Relaxed structures from a DFT study of F on O's site next to Li on Ga's site in Ga2O3 (C2/m)

They can include metastable forms and reference structures, such as a clean host or a free molecule. Learned potentials proposed many of the starting structures, and made any amorphous part.

A periodic cell (FGa135LiO203, charge -1), relaxed in r2SCAN:
340
Lattice="-8.901 -7.5993 11.2827 -7.5146 13.6787 5.6413 -10.8701 -12.1589 -5.6413" pbc="T T T"
O -11.16 -10.644 -4.265
Ga -10.18 -9.126 -3.961
O -7.302 -7.593 -3.447
O -9.692 -9.118 -2.197
O -9.699 -6.079 -2.209
Ga -12.954 -12.155 -1.663
Ga -12.961 -9.12 -1.66
Ga -12.957 -6.08 -1.665
Ga -6.836 -4.558 -1.665
Ga -12.957 -3.04 -1.664
O -11.953 -10.633 -1.384
O -11.961 -7.599 -1.381
O -5.841 -6.077 -1.383
O -11.962 -4.56 -1.38
O -5.837 -3.04 -1.391
Ga -10.055 -7.598 -1.041
Ga -10.053 -4.559 -1.041
Ga -16.182 -3.044 -1.046
Ga -3.926 -3.04 -1.046
O -14.261 -12.117 -0.355
O -14.291 -9.108 -0.356
O -8.166 -7.595 -0.359
O -14.291 -6.078 -0.361
O -8.169 -4.561 -0.361
O -14.293 -3.04 -0.361
O -8.17 -1.519 -0.354
O -14.293 0 -0.361
O -4.089 -1.522 0.345
O -16.352 -10.629 0.369
O -10.219 -9.117 0.363
O -16.348 -7.596 0.36
O -10.222 -6.079 0.356
O -16.347 -4.561 0.359
O -10.222 -3.039 0.361
O -16.347 -1.522 0.359
O -10.223 0.001 0.361
O -16.347 1.52 0.356
Ga -14.525 -13.68 1.036
Ga -14.473 -10.646 1.044
Ga -14.46 -7.605 1.045
Ga -14.459 -4.563 1.046
Ga -14.46 -1.521 1.048
Ga -2.2 -1.521 1.048
Ga -14.463 1.519 1.046
Ga -2.203 1.519 1.045
Ga -8.328 -6.074 1.05
Ga -8.334 -3.034 1.066
Ga -8.335 -0.001 1.067
Ga -8.331 3.038 1.051
O -6.422 -3.04 1.347
O -12.553 -10.634 1.382
O -12.548 -7.6 1.37
O -6.418 -6.072 1.372
O -12.55 -4.559 1.366
O -18.67 -3.048 1.371
O -12.552 -1.518 1.367
O -18.67 -0.004 1.369
O -6.423 0.004 1.351
O -12.554 1.525 1.367
O -6.42 3.037 1.377
Ga -5.433 -1.518 1.65
Ga -17.729 -10.721 1.652
Ga -11.558 -9.12 1.666
Ga -17.688 -7.623 1.659
Ga -11.559 -6.079 1.662
Ga -17.681 -4.571 1.665
Ga -5.427 -4.55 1.679
Ga -11.56 -3.038 1.663
Ga -17.683 -1.526 1.665
Ga -11.562 0.003 1.662
Ga -17.681 1.515 1.665
Ga -5.428 1.514 1.68
Ga -11.56 3.044 1.66
O -14.819 -12.158 2.215
O -14.806 -9.118 2.207
O -8.683 -7.597 2.205
O -14.807 -6.081 2.204
O -8.687 -4.562 2.206
O -14.808 -3.041 2.205
O -8.682 -1.518 2.22
O -14.81 0 2.206
O -2.537 0 2.2
O -8.689 1.526 2.209
O -14.812 3.039 2.207
O -2.546 3.041 2.204
O -8.684 4.562 2.205
O -17.227 -16.705 3.443
O -17.227 -10.652 3.444
O -11.091 -9.119 3.439
O -17.21 -7.597 3.434
O -11.101 -6.085 3.433
O -17.206 -4.563 3.437
O -4.959 -4.544 3.446
O -11.099 -3.042 3.431
O -17.21 -1.522 3.437
O -4.914 -1.519 3.388
O -11.1 0.006 3.43
O -17.21 1.519 3.438
O -4.958 1.507 3.447
O -11.105 3.05 3.432
O -4.961 4.551 3.442
O -11.094 6.084 3.438
O -4.959 7.595 3.438
F -17.243 -13.678 3.466
Ga -14.342 -12.159 3.975
Ga -14.346 -9.123 3.977
Ga -8.218 -7.594 3.98
Ga -14.342 -6.082 3.978
Ga -20.473 -4.562 3.981
Ga -8.218 -4.555 3.988
Ga -14.338 -3.04 3.98
Ga -20.468 -1.526 3.979
Ga -8.208 -1.518 4.014
Ga -14.34 0 3.981
Ga -8.217 1.519 3.989
Ga -14.344 3.041 3.982
Ga -8.217 4.56 3.981
Ga -14.351 6.085 3.973
Ga -8.215 7.6 3.979
O -7.216 -3.043 4.228
O -7.216 0.007 4.23
O -19.479 -12.163 4.27
O -13.354 -10.641 4.278
O -19.48 -9.122 4.273
O -13.355 -7.604 4.269
O -19.476 -6.083 4.265
O -7.225 -6.079 4.264
O -13.352 -4.563 4.266
O -19.466 -3.048 4.257
O -13.349 -1.519 4.266
O -19.473 -0.001 4.256
O -13.354 1.523 4.266
O -7.224 3.044 4.266
O -13.359 4.567 4.259
O -7.223 6.081 4.265
O -7.221 9.12 4.263
Ga -11.441 -10.64 4.593
Ga -17.566 -9.113 4.576
Ga -11.443 -7.597 4.599
Ga -17.566 -6.079 4.595
Ga -11.437 -4.558 4.598
Ga -17.564 -3.041 4.597
Ga -5.311 -2.997 4.623
Ga -11.43 -1.518 4.6
Ga -17.569 -0.002 4.598
Ga -5.311 -0.042 4.623
Ga -11.437 1.521 4.597
Ga -17.568 3.037 4.602
Ga -5.317 3.018 4.607
Ga -11.446 4.561 4.599
Ga -5.312 6.07 4.596
Ga -11.445 7.601 4.602
Ga -17.603 -15.258 4.65
Ga -17.603 -12.099 4.651
O -15.701 -15.183 5.265
O -15.701 -12.173 5.266
O -15.683 -9.127 5.285
O -9.553 -7.607 5.283
O -15.677 -6.081 5.286
O -21.804 -4.572 5.284
O -9.569 -4.591 5.267
O -15.676 -3.039 5.286
O -21.776 -1.562 5.286
O -9.575 -1.518 5.269
O -15.678 0 5.286
O -9.569 1.555 5.267
O -15.679 3.039 5.288
O -9.553 4.57 5.282
O -9.551 7.601 5.283
O -9.548 10.637 5.279
O -5.419 -1.52 5.909
O -17.739 -16.725 6.02
O -17.751 -13.678 5.973
O -17.741 -10.631 6.02
O -11.608 -9.126 6
O -17.733 -7.6 5.999
O -11.615 -6.096 5.997
O -17.73 -4.561 6.002
O -5.481 -4.57 6.009
O -11.602 -3.05 5.993
O -17.736 -1.519 6.004
O -11.602 0.013 5.992
O -17.739 1.518 6.005
O -11.616 3.059 5.995
O -11.61 6.087 6
O -11.608 9.121 6.002
Ga -15.844 -13.677 6.675
Ga -21.973 -12.16 6.679
Ga -15.845 -10.63 6.698
Ga -21.975 -9.117 6.684
Ga -9.716 -9.114 6.687
Ga -15.846 -7.596 6.69
Ga -21.973 -6.075 6.685
Ga -9.714 -6.069 6.689
Ga -15.838 -4.558 6.692
Ga -21.986 -3.034 6.685
Ga -9.683 -3.032 6.706
Ga -15.838 -1.519 6.692
Ga -9.684 -0.007 6.707
Ga -15.843 1.519 6.693
Ga -9.714 3.031 6.688
Ga -15.844 4.562 6.692
Ga -9.714 6.075 6.688
Ga -9.714 9.116 6.688
O -20.06 -15.201 7.017
O -20.061 -12.157 7.016
O -13.939 -10.642 7.014
O -20.065 -9.114 7.021
O -13.938 -7.6 7.018
O -20.059 -6.079 7.017
O -7.81 -6.065 7.032
O -13.93 -4.557 7.022
O -20.066 -3.045 7.023
O -7.869 -3.04 7.019
O -13.925 -1.519 7.022
O -20.092 -0.001 7.016
O -7.87 0 7.02
O -13.932 1.52 7.022
O -7.811 3.024 7.033
O -13.935 4.564 7.018
O -7.803 6.069 7.019
Li -6.853 -1.52 7.171
Ga -19.076 -13.679 7.304
Ga -12.941 -12.159 7.305
Ga -19.084 -10.632 7.32
Ga -12.944 -9.119 7.302
Ga -19.067 -7.596 7.305
Ga -12.939 -6.079 7.307
Ga -19.069 -4.557 7.304
Ga -6.858 -4.478 7.292
Ga -12.921 -3.038 7.304
Ga -19.091 -1.513 7.297
Ga -12.922 0.001 7.302
Ga -19.094 1.513 7.298
Ga -12.939 3.042 7.307
Ga -12.943 6.086 7.31
O -22.319 -13.678 7.843
O -16.202 -12.161 7.838
O -22.32 -10.64 7.844
O -22.323 -7.599 7.845
O -10.072 -7.6 7.845
O -16.198 -6.078 7.85
O -22.318 -4.563 7.849
O -16.194 -3.039 7.849
O -16.194 -0.001 7.85
O -16.196 3.041 7.848
O -10.074 4.561 7.846
O -10.064 7.597 7.846
O -10.049 10.634 7.841
O -16.202 -9.116 7.851
O -10.134 -4.577 7.854
O -22.333 -1.523 7.856
O -10.169 -1.519 7.854
O -10.135 1.539 7.854
O -18.601 -10.637 9.085
O -24.73 -9.121 9.078
O -12.474 -9.123 9.073
O -18.602 -7.599 9.079
O -24.727 -6.083 9.073
O -12.485 -6.085 9.084
O -18.603 -4.559 9.079
O -12.49 -3.044 9.087
O -18.612 -1.518 9.073
O -12.49 0.005 9.085
O -18.613 1.518 9.074
O -12.487 3.05 9.084
O -12.478 6.091 9.082
Ga -15.736 -9.119 9.627
Ga -21.857 -7.599 9.618
Ga -9.601 -7.596 9.616
Ga -15.732 -6.081 9.626
Ga -21.857 -4.56 9.618
Ga -9.608 -4.559 9.603
Ga -15.726 -3.04 9.622
Ga -21.856 -1.523 9.615
Ga -9.603 -1.52 9.584
Ga -15.726 0.001 9.622
Ga -9.607 1.52 9.602
Ga -15.729 3.043 9.621
Ga -9.602 4.557 9.617
O -20.864 -9.12 9.906
O -14.738 -7.602 9.901
O -20.864 -6.08 9.91
O -8.609 -6.076 9.912
O -14.741 -4.562 9.914
O -20.867 -3.04 9.919
O -8.609 -3.035 9.911
O -14.738 -1.52 9.916
O -20.871 -0.001 9.924
O -14.74 1.523 9.915
O -14.741 4.564 9.909
Ga -18.954 -9.116 10.245
Ga -25.082 -7.601 10.234
Ga -12.827 -7.604 10.237
Ga -18.953 -6.079 10.239
Ga -25.081 -4.565 10.215
Ga -12.829 -4.564 10.241
Ga -18.954 -3.038 10.234
Ga -12.823 -1.52 10.235
Ga -18.956 0 10.233
Ga -12.827 1.526 10.236
Ga -12.83 4.573 10.238
Ga -12.832 7.623 10.247
O -10.935 -7.6 10.921
O -17.07 -6.077 10.926
O -23.197 -4.553 10.923
O -10.934 -4.559 10.924
O -17.066 -3.037 10.924
O -10.93 -1.52 10.919
O -17.066 0 10.923
O -10.934 1.52 10.923
O -17.066 3.037 10.924
O -10.936 4.558 10.924
O -12.993 -6.081 11.648
O -19.123 -4.555 11.641
O -12.993 -3.04 11.647
O -19.121 -1.518 11.643
O -12.992 0 11.645
O -19.121 1.519 11.643
O -12.993 3.04 11.644
O -12.993 6.077 11.642
Ga -23.359 -3.045 12.336
Ga -11.103 -3.04 12.323
Ga -17.23 -1.52 12.33
Ga -17.23 1.521 12.328
O -21.455 -3.032 12.653
O -15.321 -1.521 12.662
O -21.453 0.002 12.656
O -15.32 1.521 12.661
O -15.32 4.567 12.661
Ga -20.455 -1.516 12.947
Ga -14.327 0 12.947
Ga -14.33 3.046 12.946
Ga -14.334 6.101 12.94
Ga -14.328 -3.044 12.953
O -17.583 0.001 13.487
O -17.58 3.04 13.486
O -19.991 1.519 14.72
Ga -17.114 3.042 15.259
O -16.121 4.562 15.546
